Relaxed structures: Fm-3m TaN(100) on Fm-3m SrSe(100)

2 cells of TaN(100) on 1 of SrSe(100), with [010] along [011]; the film is strained by +0.7% and +0.7% in the plane and +0.0% along its normal. The learned potential PET-MAD placed the film on the substrate, for up to three pairs of terminations. DFT then relaxed up to 6 Å on each side of the interface, with the rest of the substrate held and the rest of the film rigid, and the same atoms of each slab alone.

The interface (12 N, 6 Se, 6 Sr and 12 Ta atoms), relaxed in r2SCAN+rVV10:
36
Lattice="4.4203 0 0 0 4.4203 0 0 0 43.2" pbc="T T F"
Se 0.001 0.004 6.706
Sr 2.212 2.214 6.788
Sr 0.005 0.005 9.825
Se 2.211 2.214 9.85
Se 0 0 12.961
Sr 2.21 2.21 12.961
Sr 0 0 16.087
Se 2.21 2.21 16.087
Sr 2.188 2.208 19.211
Se 4.399 4.417 19.201
Sr 4.337 0.121 22.288
Se 2.163 2.198 22.326
N 0.237 1.413 25.02
N 2.525 3.746 25.084
Ta 2.441 1.552 25.27
Ta 0.332 3.587 25.441
Ta 0.299 1.534 27.299
Ta 2.371 3.596 27.312
N 2.517 1.38 27.485
N 0.16 3.759 27.521
N 0.358 1.543 29.501
N 2.425 3.634 29.534
Ta 2.589 1.417 29.747
Ta 0.208 3.769 29.736
Ta 0.04 1.342 31.729
Ta 2.25 3.552 31.729
N 2.241 1.336 31.917
N 0.031 3.546 31.917
N 0.111 1.399 33.926
N 2.321 3.609 33.926
Ta 2.321 1.398 34.168
Ta 0.111 3.608 34.168
Ta 0.032 1.344 36.089
Ta 2.242 3.554 36.089
N 2.244 1.346 36.443
N 0.034 3.556 36.443

The slab of Fm-3m SrSe(100) alone (6 Se and 6 Sr atoms), relaxed in r2SCAN+rVV10:
12
Lattice="4.4203 0 0 0 4.4203 0 0 0 28.8" pbc="T T F"
Se 0.001 0.004 6.585
Sr 2.212 2.214 6.667
Sr 0.005 0.005 9.704
Se 2.211 2.214 9.73
Se 0 0 12.84
Sr 2.21 2.21 12.84
Sr 0 0 15.966
Se 2.21 2.21 15.966
Sr 2.21 2.207 19.099
Se 4.419 4.418 19.076
Sr 4.42 4.414 22.137
Se 2.208 2.205 22.215

The strained slab of Fm-3m TaN(100) alone (12 N and 12 Ta atoms), relaxed in r2SCAN+rVV10:
24
Lattice="4.4203 0 0 0 4.4203 0 0 0 25.6" pbc="T T F"
N 0.138 1.845 7.094
N 2.361 4.08 7.088
Ta 2.349 1.884 7.473
Ta 0.16 4.049 7.475
Ta 0.155 1.917 9.397
Ta 2.258 3.962 9.389
N 2.366 1.751 9.585
N 0.053 4.132 9.587
N 0.209 1.924 11.586
N 2.335 4.03 11.606
Ta 2.437 1.818 11.829
Ta 0.121 4.15 11.83
Ta 4.322 1.68 13.807
Ta 2.112 3.89 13.807
N 2.102 1.675 13.995
N 4.312 3.885 13.995
N 4.392 1.738 16.004
N 2.182 3.948 16.004
Ta 2.183 1.736 16.247
Ta 4.393 3.946 16.247
Ta 4.314 1.682 18.167
Ta 2.103 3.892 18.167
N 2.105 1.685 18.521
N 4.316 3.895 18.521
